Relaxed crystal structures

Cu2InS3 (Fdd2), relaxed in r2SCAN+rVV10:
{"group": "Fdd2", "cell": {"a": 7.621, "b": 22.774, "c": 10.809}, "sites": [["Cu", "8a", 0, 0, 0], ["Cu", "8a", 0, 0, 0.4963], ["Cu", "16b", 0.0041, 0.1641, 0.4921], ["In", "16b", 0.0094, 0.328, 0.494], ["S", "16b", 0, 0.241, 0.3599], ["S", "16b", 0.0126, 0.0798, 0.8706], ["S", "16b", 0.0211, 0.4182, 0.8777]]}
